Relaxed surfaces of GeSi7C8 (F-43m)

Miller indices refer to the conventional cell with roughly a = 8.8 Å. A slab's termination, or an adsorbate's site, needn't be the most stable one. Unless it was free, the lattice is the bulk crystal's, which may come from another functional.

A (110) slab (32 C, 4 Ge and 28 Si atoms), relaxed in r2SCAN+rVV10 with the first 32 atoms held:
64
Lattice="6.1919 0 0 0 8.7567 0 0 0 24.7773" pbc="T T F"
C 3.096 3.254 10.046
Si 1.55 2.189 10.085
Si 4.642 2.189 10.085
C 0 3.283 10.088
Si 1.546 6.568 10.09
Si 4.646 6.568 10.09
C 0 7.633 10.129
C 3.096 7.662 10.087
Si 3.096 0 11.635
C 1.547 1.095 11.635
C 4.645 1.095 11.635
Si 0 4.382 11.635
Ge 3.096 4.378 11.635
C 1.507 5.502 11.635
C 4.685 5.502 11.635
Si 0 8.753 11.635
C 0 7.633 13.142
Si 1.55 2.189 13.186
Si 4.642 2.189 13.186
C 0 3.283 13.183
C 3.096 3.254 13.225
Si 1.546 6.568 13.181
Si 4.646 6.568 13.181
C 3.096 7.662 13.184
Ge 0 0 14.731
Si 3.096 0.003 14.731
C 1.589 1.124 14.731
C 4.602 1.124 14.731
Si 0 4.378 14.731
Si 3.096 4.375 14.731
C 1.549 5.473 14.731
C 4.643 5.473 14.731
C 0 7.531 6.914
C 0 3.247 7.027
C 3.096 3.285 6.993
C 3.096 7.598 7.032
Si 1.56 2.427 7.23
Si 4.632 2.427 7.23
Si 1.554 6.736 7.223
Si 4.638 6.736 7.223
C 1.594 1.093 8.503
C 4.598 1.093 8.503
Si 0 4.37 8.501
Si 3.096 4.373 8.491
C 1.548 5.433 8.539
C 4.644 5.433 8.539
Ge 0 8.742 8.458
Si 3.096 8.743 8.482
Si 1.552 2.181 16.326
Si 4.64 2.181 16.326
C 3.096 3.224 16.267
C 0 3.251 16.3
Si 1.551 6.55 16.341
Si 4.641 6.55 16.341
C 3.096 7.62 16.291
C 0 7.586 16.356
Si 0 0.194 17.59
Si 3.096 0.198 17.568
Si 0 4.593 17.583
Ge 3.096 4.553 17.663
C 1.548 1.044 17.783
C 4.644 1.044 17.783
C 1.508 5.482 17.85
C 4.684 5.482 17.85

A (111) slab (24 C, 3 Ge and 21 Si atoms), relaxed in r2SCAN+rVV10 with the first 16 atoms held:
48
Lattice="6.1919 0 0 -3.096 5.3624 0 0 0 27.1714" pbc="T T F"
C -1.547 2.682 12.006
C 1.547 2.682 12.006
C 0 5.362 12.006
C 0 0 12.057
Si 0 1.785 12.64
Si 3.096 1.787 12.638
Si -1.55 4.47 12.64
Si 1.55 4.47 12.64
C 0 1.74 14.517
C 3.096 1.787 14.535
C -1.589 4.493 14.517
C 1.589 4.493 14.517
Si 1.546 0.892 15.164
Si 4.646 0.892 15.164
Ge 0 3.575 15.166
Si 3.096 3.578 15.164
C 0 1.786 7.14
C -1.549 4.47 7.14
C 1.549 4.47 7.14
C 3.096 1.787 7.153
Si 1.543 0.891 7.503
Si 4.649 0.891 7.503
Si 0 3.575 7.499
Si 3.096 3.581 7.503
C 1.596 0.921 9.479
C 4.596 0.921 9.479
C 3.096 3.52 9.479
C 0 3.575 9.507
Ge 0 0 10.083
Si 3.096 0.002 10.089
Si 1.549 2.68 10.089
Si 4.642 2.68 10.089
C 1.552 0.896 17.075
C 4.64 0.896 17.075
C 0 3.575 17.14
C 3.096 3.57 17.075
Si 0 0 17.66
Si 3.096 0.005 17.712
Si 1.553 2.679 17.712
Si 4.639 2.679 17.712
C 0 0 19.642
C 3.096 0.006 19.629
C 1.553 2.678 19.629
C 4.639 2.678 19.629
Si 0 1.811 19.968
Si -1.527 4.457 19.968
Si 1.527 4.457 19.968
Ge 3.096 1.787 20.723

A (100) slab (24 C, 3 Ge and 21 Si atoms), relaxed in r2SCAN+rVV10 with the first 16 atoms held:
48
Lattice="6.1919 0 0 0 6.1919 0 0 0 25.9434" pbc="T T F"
Si 0 0 11.332
Si 3.096 0 11.335
Si 0 3.096 11.328
Ge 3.096 3.096 11.332
C 0 1.549 12.427
C 0 4.643 12.427
C 3.096 1.507 12.456
C 3.096 4.685 12.456
Si 1.55 1.546 13.521
Si 4.642 1.546 13.521
Si 1.55 4.646 13.521
Si 4.642 4.646 13.521
C 1.589 0 14.586
C 4.602 0 14.586
C 1.547 3.096 14.615
C 4.645 3.096 14.615
Ge 0 0 6.791
Si 3.096 0 6.981
Si 0 3.096 7.002
Si 3.096 3.096 6.962
C 3.096 1.545 8.082
C 0 1.558 8.076
C 0 4.634 8.076
C 3.096 4.647 8.082
Si 1.532 1.541 9.145
Si 4.66 1.541 9.145
Si 1.532 4.651 9.145
Si 4.66 4.651 9.145
C 1.546 0 10.25
C 4.646 0 10.25
C 1.502 3.096 10.209
C 4.69 3.096 10.209
Ge 0 0 15.637
Si 0 3.096 15.626
Si 3.096 0 15.782
Si 3.096 3.096 15.791
C 0 1.598 16.667
C 0 4.594 16.667
C 3.096 1.55 17.01
C 3.096 4.642 17.01
Si 1.382 1.557 17.948
Si 4.81 1.557 17.948
Si 1.382 4.635 17.948
Si 4.81 4.635 17.948
C 0.691 0 18.731
C 5.501 0 18.731
C 0.691 3.096 18.777
C 5.501 3.096 18.777

A (511) slab (56 C, 7 Ge and 49 Si atoms), relaxed in r2SCAN+rVV10 with the first 40 atoms held:
112
Lattice="6.1919 0 0 -3.096 16.0871 0 0 0 25.6677" pbc="T T F"
C 0 1.224 11.202
C 3.096 1.191 11.163
C -1.547 9.235 11.162
C 1.547 9.235 11.162
Ge 0 5.958 11.373
Si 3.096 5.959 11.37
Si -1.55 13.999 11.372
Si 1.55 13.999 11.372
C 0 4.123 12.022
C 3.096 4.171 12.006
C -1.589 12.222 11.977
C 1.589 12.222 11.977
Si 1.546 0.896 12.216
Si 4.646 0.896 12.216
Si 0 8.936 12.219
Si 3.096 8.937 12.216
C 3.096 7.149 12.848
C -1.547 15.193 12.847
C 1.547 15.193 12.847
C 0 7.182 12.887
Si 1.546 3.87 13.058
Si 4.646 3.87 13.058
Ge 0 11.916 13.058
Si 3.096 11.917 13.055
C 1.507 2.093 13.662
C 4.685 2.093 13.662
C 0 10.081 13.707
C 3.096 10.129 13.691
Si 1.546 6.854 13.902
Si 4.646 6.854 13.902
Si 0 14.895 13.904
Si 3.096 14.895 13.901
C 1.549 5.065 14.532
C 4.643 5.065 14.532
C 3.096 13.107 14.533
C 0 13.14 14.572
Si 0 1.788 14.74
Ge 3.096 1.787 14.744
Si -1.546 9.829 14.743
Si 1.546 9.829 14.743
Si -0.327 6.734 7.252
Si 3.469 6.71 7.31
Si -1.919 15.18 7.341
Si 1.935 15.179 7.345
C 0.01 3.391 7.434
C 3.089 3.394 7.387
Ge 2.981 10.073 7.688
C 0.05 4.814 7.838
C 3.056 4.823 7.801
Si 4.626 2.487 7.933
C -1.532 13.564 7.898
C 1.545 13.561 7.887
Si 1.57 2.468 8.01
Si 0.467 9.973 8.181
C 1.628 0.559 8.434
C 4.566 0.571 8.413
C 3.092 8.124 8.581
C -0.024 8.188 8.61
Si 3.101 13.052 8.749
Si 0.009 13.159 8.79
Si 1.565 4.971 8.935
Si 4.643 5.019 8.929
C -0.003 11.303 9.434
C 3.09 11.29 9.432
Ge 0.001 0.078 9.624
Si 3.1 0.1 9.585
C 4.643 3.301 9.648
C 1.554 3.288 9.683
Si 1.586 7.991 9.656
Si 4.614 8.032 9.674
C 1.586 6.247 10.286
C 4.6 6.269 10.314
C 3.096 14.267 10.301
C 0.003 14.357 10.301
Si -1.57 11.008 10.475
Si 1.588 11.021 10.505
Si 0 2.972 10.605
Si 3.1 2.967 10.613
C -1.513 8.042 15.295
C -0.001 15.985 15.326
C 1.478 8.091 15.444
C -0.001 0.003 15.486
Si -1.557 12.866 15.534
Si -0.002 4.719 15.637
Si 3.097 4.811 15.57
Si 1.565 12.784 15.591
C 3.091 3.068 16.145
C -1.529 11.136 16.073
C 1.583 10.966 16.255
C -0.003 2.935 16.404
Si -0.095 7.783 16.493
Ge 3.142 7.918 16.484
Si -1.47 15.728 16.483
Si 1.467 15.711 16.482
C 3.1 6.14 17.078
C 1.54 13.924 17.11
C -1.539 13.955 17.097
C -0.012 5.951 17.171
Si -0.059 10.857 17.213
Si 3.218 10.958 17.288
Si 1.7 2.681 17.365
Si 4.48 2.677 17.365
C 2.399 0.937 17.649
C 3.791 0.928 17.646
C -0.814 9.151 17.693
C 4.003 9.249 17.699
Si -0.012 13.221 17.725
Si 4.546 5.467 17.934
Si 1.635 5.512 17.955
Ge 3.116 13.351 18.355
C 2.341 3.974 18.547
C 3.83 3.954 18.563

A (331) slab (48 C, 6 Ge and 42 Si atoms), relaxed in r2SCAN+rVV10 with the first 32 atoms held:
96
Lattice="6.1919 0 0 3.096 13.495 0 0 0 25.2077" pbc="T T F"
C 3.096 4.243 11.022
C 6.192 4.261 10.974
C 4.602 11.038 10.968
C 7.781 11.038 10.968
Si 1.55 3.197 11.228
Si 4.642 3.197 11.228
Si 3.096 9.947 11.225
Ge 6.192 9.944 11.226
C 3.096 13.457 11.945
C 3.096 0 11.98
C 1.549 6.748 11.979
C 4.643 6.748 11.979
Si 3.096 5.679 12.231
Si 6.192 5.682 12.23
Si 4.642 12.429 12.228
Si 7.742 12.429 12.228
C 1.589 2.514 12.977
C 4.602 2.514 12.977
C 3.096 9.233 12.983
C 6.192 9.214 13.031
Si 3.096 1.424 13.234
Ge 6.192 1.421 13.235
Si 4.646 8.169 13.237
Si 7.737 8.169 13.237
C 3.096 4.934 13.954
C 6.192 4.972 13.989
C 4.645 11.72 13.988
C 7.739 11.72 13.988
Si 1.55 3.906 14.237
Si 4.642 3.906 14.237
Si 3.096 10.654 14.239
Si 6.192 10.651 14.24
C 1.59 1.035 6.972
C 4.602 1.035 6.972
C 3.096 7.767 7.038
C 6.192 7.789 6.998
Ge 6.192 0.186 7.333
Si 3.096 0.249 7.428
Si 4.655 7.03 7.413
Si 7.729 7.03 7.413
C 3.096 3.439 8.034
Si 1.534 2.524 8.063
Si 4.658 2.524 8.063
C 6.192 3.499 8.076
Si 3.096 9.308 8.067
Si 6.192 9.297 8.08
C 4.647 10.26 8.078
C 7.737 10.26 8.078
C 1.503 6.028 8.955
C 4.689 6.028 8.955
C 3.096 12.727 9.009
C 6.192 12.746 8.978
Ge 3.096 4.944 9.167
Si 6.192 4.942 9.183
Si 4.639 11.69 9.192
Si 7.744 11.69 9.192
C 6.192 8.489 9.934
C 1.547 1.781 9.982
C 4.645 1.781 9.982
C 3.096 8.529 9.987
Si 3.096 0.736 10.218
Si 6.192 0.731 10.207
Si 4.647 7.48 10.207
Si 7.737 7.48 10.207
C 3.096 0.715 15.001
C 6.192 0.693 15.05
C 4.684 7.501 15.018
C 7.7 7.501 15.018
Ge 3.096 6.403 15.216
Si 6.192 6.406 15.204
Si 4.656 13.132 15.237
Si 7.728 13.132 15.237
C 1.551 3.175 15.982
C 4.641 3.175 15.982
C 3.096 9.951 16.029
C 6.192 9.957 16.002
Si 3.096 2.121 16.277
Si 6.192 2.124 16.284
Si 4.681 8.932 16.294
Si 7.703 8.932 16.294
Si 3.096 11.522 16.961
Si 1.542 4.598 17.125
Si 4.65 4.598 17.125
C 6.192 5.587 17.141
C 4.629 12.441 17.077
C 7.755 12.441 17.077
C 3.096 5.543 17.261
Ge 6.192 11.213 17.68
Si 1.533 0.572 17.945
Si 4.659 0.572 17.945
C 4.643 8.087 17.949
C 7.741 8.087 17.949
C 3.096 1.422 17.99
C 6.192 1.48 18.022
Si 6.192 7.249 17.978
Si 3.096 7.252 17.992

A (311) slab (32 C, 4 Ge and 28 Si atoms), relaxed in r2SCAN+rVV10 with the first 24 atoms held:
64
Lattice="6.1919 0 0 -3.096 10.2681 0 0 0 24.4343" pbc="T T F"
Ge 0 0 10.58
Si 3.096 0.001 10.577
Si 1.55 5.136 10.581
Si 4.642 5.136 10.581
C 1.547 3.267 10.91
C 4.645 3.267 10.91
C 0 8.402 10.911
C 3.096 8.351 10.919
Si 0 2.799 11.903
Si 3.096 2.8 11.9
Si -1.55 7.932 11.899
Si 1.55 7.932 11.899
C 3.096 0.933 12.23
C -1.589 6.08 12.204
C 1.589 6.08 12.204
C 0 0.958 12.275
Si 1.546 0.469 13.221
Si 4.646 0.469 13.221
Ge 0 5.601 13.22
Si 3.096 5.602 13.217
C 0 3.684 13.559
C 3.096 3.734 13.551
C -1.547 8.868 13.55
C 1.547 8.868 13.55
C 0 0.944 7.612
C 3.096 0.936 7.584
Ge 3.096 4.644 7.76
Si 0 4.621 7.9
Si -1.547 10.121 7.938
Si 1.547 10.121 7.938
C 0 2.24 8.234
C 3.096 2.233 8.196
C -1.554 8.273 8.279
C 1.554 8.273 8.279
Si 0 7.632 9.11
Si 3.096 7.607 9.117
Si 1.562 2.299 9.277
Si 4.63 2.299 9.277
C 0 5.6 9.537
C 3.096 5.619 9.55
C 1.594 0.509 9.706
C 4.598 0.509 9.706
Si 1.565 3.254 14.507
Si 4.627 3.254 14.507
Si 3.096 8.383 14.537
Si 0 8.398 14.579
C 1.549 1.42 14.817
C 4.643 1.42 14.817
C 3.096 6.488 14.809
C 0 6.558 15.069
Si 0 1.135 15.784
Si -1.627 6.031 15.931
Si 1.627 6.031 15.931
Ge 3.096 1.096 16.003
C 1.573 4.14 16.226
C 4.619 4.14 16.226
C 0 9.318 16.335
C 3.096 9.651 16.327
Si 0 3.352 16.736
Si -1.648 8.751 16.976
Si 1.648 8.751 16.976
Si 3.096 3.426 17.235
C 2.358 7.128 17.265
C 3.834 7.128 17.265

A (511) slab (56 C, 7 Ge and 49 Si atoms), relaxed in r2SCAN+rVV10 with the first 40 atoms held:
112
Lattice="6.1919 0 0 -3.096 16.0871 0 0 0 25.5029" pbc="T T F"
C 1.547 3.277 10.952
C 4.645 3.277 10.952
C 0 11.32 10.953
C 3.096 11.352 10.992
Ge 0 0 11.163
Si 3.096 0.001 11.16
Si 1.55 8.041 11.162
Si 4.642 8.041 11.162
C 1.589 6.264 11.767
C 4.602 6.264 11.767
C 0 14.3 11.796
C 3.096 14.252 11.812
Si 0 2.978 12.009
Si 3.096 2.979 12.006
Si -1.55 11.025 12.006
Si 1.55 11.025 12.006
C 3.096 1.191 12.638
C -1.547 9.235 12.637
C 1.547 9.235 12.637
C 0 1.224 12.677
Ge 0 5.958 12.848
Si 3.096 5.959 12.845
Si -1.55 13.999 12.848
Si 1.55 13.999 12.848
C 0 4.123 13.497
C 3.096 4.171 13.481
C -1.589 12.222 13.452
C 1.589 12.222 13.452
Si 1.546 0.896 13.692
Si 4.646 0.896 13.692
Si 0 8.936 13.694
Si 3.096 8.937 13.691
C 3.096 7.149 14.323
C -1.547 15.193 14.322
C 1.547 15.193 14.322
C 0 7.182 14.362
Si 1.546 3.87 14.533
Si 4.646 3.87 14.533
Ge 0 11.916 14.534
Si 3.096 11.917 14.53
Si 3.479 1.038 7.233
Si 5.803 1.089 7.179
Si 1.916 9.132 7.172
Si 4.256 9.133 7.188
Ge 3.187 4.273 7.515
C -0.013 15.476 7.634
C 1.533 7.514 7.704
C 4.647 7.508 7.687
C 3.114 15.562 7.717
Si -1.306 12.288 7.808
Si 1.31 12.268 7.787
Si -0.474 4.173 7.982
C 0.035 2.441 8.405
C 3.077 2.404 8.392
C -1.471 10.492 8.362
C 1.456 10.481 8.361
Si 3.091 7.08 8.583
Si -0.01 7.183 8.617
Si 1.539 15.125 8.564
Si -1.528 15.212 8.614
C 0.002 5.384 9.281
C 3.103 5.354 9.273
C -1.545 13.424 9.292
C 1.543 13.386 9.287
Si 1.569 2.103 9.458
Si 4.606 2.066 9.499
Si -0.004 10.108 9.484
Ge 3.087 10.135 9.484
C 1.598 0.326 10.09
C 4.602 0.275 10.079
C -0.002 8.34 10.133
C 3.094 8.283 10.124
Si 1.569 5.057 10.292
Si 4.603 5.076 10.323
Si -0.002 13.108 10.334
Si 3.099 13.107 10.313
C 1.509 2.067 15.074
C 3.12 10.106 15.07
C 4.712 2.12 15.239
Si 1.561 6.924 15.347
C -0.01 10.101 15.267
Si -0.001 14.84 15.404
Si 3.098 14.904 15.354
Si 4.628 6.854 15.457
C 1.495 5.149 15.85
C 3.103 13.21 16.028
C 0.01 13.024 16.064
C 4.595 5.031 16.175
Si 1.639 9.859 16.192
Si 0.089 1.76 16.27
Ge 3.047 1.869 16.251
Si -1.626 9.778 16.264
C 1.576 8.149 16.792
C 3.093 0.098 16.865
C -1.54 8.004 16.994
C 3.105 16.037 16.951
Si 0.099 4.79 17.084
Si 2.877 4.853 17.09
Si -1.554 12.798 17.156
Si 1.576 12.811 17.157
C 2.411 11.118 17.428
C 3.796 11.099 17.436
C 0.804 3.063 17.456
C 2.173 3.145 17.479
Si 0.105 7.654 17.736
Si -1.452 15.529 17.733
Si 1.461 15.558 17.736
C 2.129 6.093 18.289
C -0.734 14.001 18.35
C 0.757 14.016 18.345
C 0.762 6.054 18.355
Ge 2.991 7.95 18.404

A (221) slab (64 C, 8 Ge and 56 Si atoms), relaxed in r2SCAN+rVV10 with the first 48 atoms held:
128
Lattice="6.1919 0 0 0 18.5758 0 0 0 25.2228" pbc="T T F"
C 0 4.643 10.608
C 0 13.932 10.609
C 3.096 13.89 10.579
C 3.096 4.63 10.657
Si 1.55 3.613 10.976
Si 4.642 3.613 10.976
Si 1.55 12.899 10.971
Si 4.642 12.899 10.971
C 1.549 7.224 11.338
C 4.643 7.224 11.338
C 1.507 16.539 11.328
C 4.685 16.539 11.328
Si 0 6.192 11.703
Si 3.096 6.189 11.704
Si 0 15.483 11.702
Ge 3.096 15.48 11.703
C 0 0.475 12.039
C 3.096 0.516 12.069
C 0 9.79 12.117
C 3.096 9.803 12.067
Si 1.546 8.773 12.435
Si 4.646 8.773 12.435
Si 1.546 18.059 12.43
Si 4.646 18.059 12.43
C 1.589 3.124 12.788
C 4.602 3.124 12.788
C 1.547 12.384 12.797
C 4.645 12.384 12.797
Ge 0 2.064 13.162
Si 3.096 2.067 13.161
Si 0 11.349 13.164
Si 3.096 11.352 13.162
C 3.096 5.634 13.498
C 0 5.676 13.528
C 0 14.963 13.527
C 3.096 14.95 13.576
Si 1.55 4.643 13.89
Si 4.642 4.643 13.89
Si 1.55 13.933 13.894
Si 4.642 13.933 13.894
C 1.507 8.284 14.247
C 4.685 8.284 14.247
C 1.549 17.544 14.257
C 4.643 17.544 14.257
Si 0 7.227 14.621
Ge 3.096 7.224 14.622
Si 0 16.512 14.622
Si 3.096 16.509 14.623
C 1.59 1.001 6.966
C 4.602 1.001 6.966
C 1.548 10.269 7.043
C 4.644 10.269 7.043
Ge 0 0.201 7.424
Si 3.096 0.267 7.505
Si 0 9.548 7.496
Si 3.096 9.561 7.521
C 3.096 3.471 7.833
Si 1.538 2.563 7.949
Si 4.654 2.563 7.949
C 0 3.53 7.891
Si 1.544 11.891 7.923
Si 4.647 11.891 7.923
C 0 12.846 7.86
C 3.096 12.846 7.865
C 1.49 6.182 8.518
C 4.701 6.182 8.518
Ge 3.096 5.205 8.588
C 1.551 15.442 8.553
C 4.641 15.442 8.553
Si 0 5.17 8.738
Si 0 14.48 8.698
Si 3.096 14.48 8.714
C 0 8.684 9.117
C 3.096 8.727 9.169
C 0 18.007 9.195
C 3.096 18.023 9.162
Si 1.546 7.705 9.48
Si 4.646 7.705 9.48
Si 1.544 16.995 9.481
Si 4.648 16.995 9.481
C 1.546 2.058 9.905
C 4.646 2.058 9.905
C 1.596 11.388 9.874
C 4.596 11.388 9.874
Si 0 1.04 10.234
Si 3.096 1.046 10.242
Ge 0 10.338 10.224
Si 3.096 10.337 10.235
C 3.096 1.557 14.996
C 0 10.807 14.969
C 3.096 10.849 14.985
C 0 1.538 15.055
Si 1.561 0.517 15.358
Si 4.631 0.517 15.358
Si 1.547 9.815 15.355
Si 4.645 9.815 15.355
C 1.551 4.109 15.713
C 4.641 4.109 15.713
C 1.583 13.436 15.72
C 4.609 13.436 15.72
Si 0 3.1 16.134
Si 3.096 3.096 16.124
Si 3.096 12.39 16.126
Ge 0 12.387 16.152
C 0 6.686 16.531
C 0 15.986 16.548
C 3.096 15.99 16.501
Si 1.539 5.707 16.582
Si 4.653 5.707 16.582
C 3.096 6.653 16.649
Si 1.58 15.02 16.609
Si 4.612 15.02 16.609
C 1.547 9.255 17.22
C 4.645 9.255 17.22
C 1.55 0.01 17.257
C 4.642 0.01 17.257
Si 0 17.682 17.294
Si 0 8.226 17.729
Si 3.096 8.259 17.686
Si 1.537 1.726 17.945
Si 4.655 1.726 17.945
C 0 2.62 17.916
C 3.096 2.573 17.892
C 3.096 11.834 17.883
Si 1.553 10.945 17.954
Si 4.639 10.945 17.954
C 0 11.805 18.013
Ge 3.096 17.433 18.024

A (221) slab (64 C, 8 Ge and 56 Si atoms), relaxed in r2SCAN+rVV10 with the first 48 atoms held:
128
Lattice="6.1919 0 0 0 18.5758 0 0 0 25.2412" pbc="T T F"
C 1.589 3.124 10.618
C 4.602 3.124 10.618
C 1.547 12.384 10.628
C 4.645 12.384 10.628
Ge 0 2.064 10.993
Si 3.096 2.067 10.992
Si 0 11.349 10.994
Si 3.096 11.352 10.993
C 3.096 5.634 11.328
C 0 5.676 11.358
C 3.096 14.95 11.407
C 0 14.963 11.357
Si 1.55 4.643 11.72
Si 4.642 4.643 11.72
Si 1.55 13.933 11.725
Si 4.642 13.933 11.725
C 1.507 8.284 12.078
C 4.685 8.284 12.078
C 1.549 17.544 12.087
C 4.643 17.544 12.087
Si 0 7.227 12.451
Ge 3.096 7.224 12.452
Si 0 16.512 12.452
Si 3.096 16.509 12.453
C 3.096 1.547 12.817
C 0 10.794 12.788
C 3.096 10.836 12.818
C 0 1.534 12.866
Si 1.546 0.517 13.184
Si 4.646 0.517 13.184
Si 1.546 9.803 13.18
Si 4.646 9.803 13.18
C 1.547 4.128 13.547
C 4.645 4.128 13.547
C 1.589 13.443 13.537
C 4.602 13.443 13.537
Si 0 3.093 13.913
Si 3.096 3.096 13.912
Ge 0 12.384 13.912
Si 3.096 12.387 13.911
C 3.096 15.954 14.247
C 0 6.707 14.276
C 3.096 6.694 14.325
C 0 15.996 14.277
Si 1.55 5.677 14.644
Si 4.642 5.677 14.644
Si 1.55 14.963 14.639
Si 4.642 14.963 14.639
C 0 8.562 6.95
C 0 18.039 7.009
C 3.096 8.69 7.073
C 3.096 18.02 7.058
Si 1.557 7.953 7.529
Si 4.635 7.953 7.529
Si 1.536 17.328 7.509
Si 4.656 17.328 7.509
Ge 0 10.362 7.603
C 1.602 11.302 7.811
C 4.589 11.302 7.811
C 1.549 2.01 7.903
C 4.643 2.01 7.903
Si 0 1.054 7.955
Si 3.096 1.052 7.977
Si 3.096 10.293 8.001
C 3.096 4.621 8.546
C 3.096 13.791 8.541
C 0 4.609 8.577
C 0 13.863 8.58
Si 1.552 3.656 8.716
Si 4.64 3.656 8.716
Si 1.533 12.881 8.737
Si 4.659 12.881 8.737
C 1.545 7.182 9.2
C 4.647 7.182 9.2
C 1.502 16.494 9.15
C 4.69 16.494 9.15
Si 0 6.157 9.514
Si 3.096 6.157 9.503
Si 0 15.437 9.491
Ge 3.096 15.436 9.467
C 0 0.471 9.875
C 3.096 0.51 9.924
C 0 9.805 9.94
C 3.096 9.795 9.923
Si 1.552 8.794 10.245
Si 4.64 8.794 10.245
Si 1.546 18.066 10.251
Si 4.646 18.066 10.251
C 1.519 0.037 15.002
C 4.673 0.037 15.002
C 1.548 9.3 15.024
C 4.643 9.3 15.024
Si 0 8.267 15.333
Si 0 17.575 15.34
Si 3.096 8.268 15.357
Ge 3.096 17.532 15.417
C 0 2.577 15.732
C 3.096 2.573 15.745
C 3.096 11.845 15.741
C 0 11.83 15.81
Si 1.519 1.583 16.123
Si 4.673 1.583 16.123
Si 1.554 10.833 16.172
Si 4.638 10.833 16.172
Si 3.096 4.215 16.511
C 1.566 5.156 16.496
C 4.626 5.156 16.496
C 1.544 14.417 16.536
C 4.648 14.417 16.536
Si 0 13.442 16.621
Si 3.096 13.452 16.597
C 0 17.023 17.171
Ge 0 3.978 17.263
C 0 7.719 17.295
C 3.096 7.716 17.28
Si 1.559 6.75 17.367
Si 4.633 6.75 17.367
C 3.096 16.87 17.522
Si 1.436 15.932 17.727
Si 4.756 15.932 17.727
Si 0 0.116 17.92
C 1.558 0.956 17.864
C 4.634 0.956 17.864
C 1.506 10.38 17.949
C 4.686 10.38 17.949
Si 3.096 0.088 17.997
Si 0 9.483 17.985
Ge 3.096 9.462 18.199

A (310) slab (64 C, 8 Ge and 56 Si atoms), relaxed in r2SCAN+rVV10:
128
Lattice="8.7567 0 0 0 13.8455 0 0 0 25.0135" pbc="T T F"
Si 6.155 5.208 7.175
Si 6.076 12.093 7.176
C 8.328 1.968 7.386
C 8.293 8.813 7.419
C 5.626 3.588 7.606
Ge 0.032 0.099 7.715
C 5.51 10.506 7.686
Si 4.265 0.007 7.767
C 0.62 2.768 7.752
Si 4.285 6.951 7.753
C 0.584 9.658 7.766
Si 0.004 7.08 7.86
C 7.712 5.611 8.218
C 7.648 12.466 8.192
Si 2.288 1.868 8.313
Si 6.623 2.26 8.328
Si 2.3 8.826 8.296
Si 6.588 9.187 8.334
C 3.259 5.618 8.379
C 3.297 12.486 8.45
Ge 4.324 4.146 8.911
C 5.549 0.786 8.995
Si 8.732 4.126 8.998
C 5.542 7.708 9.01
Si 8.709 11.045 8.984
Si 4.322 11.072 8.969
C 1.226 7.509 9.112
C 1.178 0.605 9.16
C 3.249 2.712 9.687
Si 6.547 6.275 9.743
C 3.267 9.678 9.696
Si 6.559 13.196 9.721
C 7.648 2.816 9.829
Si 2.243 6.147 9.763
C 7.603 9.78 9.811
Si 2.219 13.075 9.77
Si 4.399 1.405 10.418
C 1.086 4.796 10.394
C 5.494 4.869 10.427
Si 4.395 8.33 10.426
C 1.069 11.715 10.391
C 5.505 11.76 10.37
Si 0.006 1.398 10.45
Ge 0.003 8.34 10.464
C 3.281 0.042 11.127
Si 2.192 3.424 11.072
C 3.313 6.923 11.148
C 7.643 6.886 11.121
Si 2.184 10.355 11.088
C 7.667 13.841 11.099
Si 6.545 3.502 11.164
Si 6.548 10.429 11.177
C 1.144 2.045 11.777
C 5.469 2.095 11.837
Si 4.397 5.535 11.794
Si 8.747 5.517 11.795
C 5.469 9.021 11.842
Si 8.746 12.442 11.797
Ge 4.395 12.463 11.81
C 1.142 9.013 11.868
Si 2.201 0.685 12.508
Si 6.579 0.7 12.506
C 3.283 4.137 12.454
C 7.629 4.203 12.529
Si 2.201 7.607 12.51
Si 6.58 7.623 12.504
C 3.25 11.027 12.484
C 7.661 11.093 12.56
C 5.521 6.217 13.145
Ge 0.017 2.767 13.203
Si 4.368 2.788 13.216
C 1.09 6.21 13.171
Si 0.018 9.695 13.22
Si 4.368 9.713 13.218
C 1.09 13.135 13.176
C 5.522 13.185 13.236
Si 2.17 4.801 13.837
Si 2.167 11.728 13.849
C 7.659 1.343 13.886
C 3.289 1.389 13.914
Si 6.562 4.876 13.926
C 3.265 8.344 13.893
C 7.692 8.307 13.865
Si 6.571 11.807 13.942
Ge 4.381 6.89 14.549
C 1.127 3.47 14.643
C 5.447 3.516 14.622
Si 0.017 6.9 14.587
C 1.116 10.361 14.587
C 5.464 10.434 14.62
Si 0.02 13.826 14.595
Si 4.384 13.833 14.563
Si 6.597 2.155 15.244
C 3.224 5.45 15.203
C 3.27 12.414 15.184
Si 2.181 2.034 15.293
C 7.645 5.552 15.318
Si 2.168 8.955 15.27
Si 6.621 9.083 15.25
C 7.627 12.519 15.326
C 5.556 0.78 15.854
C 5.604 7.721 15.902
C 1.171 0.599 16.019
Si 4.331 4.185 16.029
Si 8.7 4.158 16.045
C 1.164 7.522 16.003
Si 4.354 11.104 16.015
Ge 8.702 11.084 16.102
C 7.675 2.744 16.563
C 7.637 9.612 16.635
Si 2.21 6.044 16.68
Si 6.678 6.404 16.717
Si 2.245 12.97 16.686
Si 6.666 13.362 16.7
C 3.269 2.764 16.822
C 3.334 9.619 16.796
Si 8.643 1.378 17.246
C 4.962 5.572 17.247
Si 4.383 8.15 17.154
Ge 4.41 1.285 17.299
C 1.132 4.725 17.327
Si 8.664 8.279 17.26
C 4.998 12.462 17.261
C 1.248 11.642 17.408
C 3.914 6.417 17.595
C 3.949 13.262 17.627
Si 1.698 3.137 17.837
Si 1.777 10.022 17.839
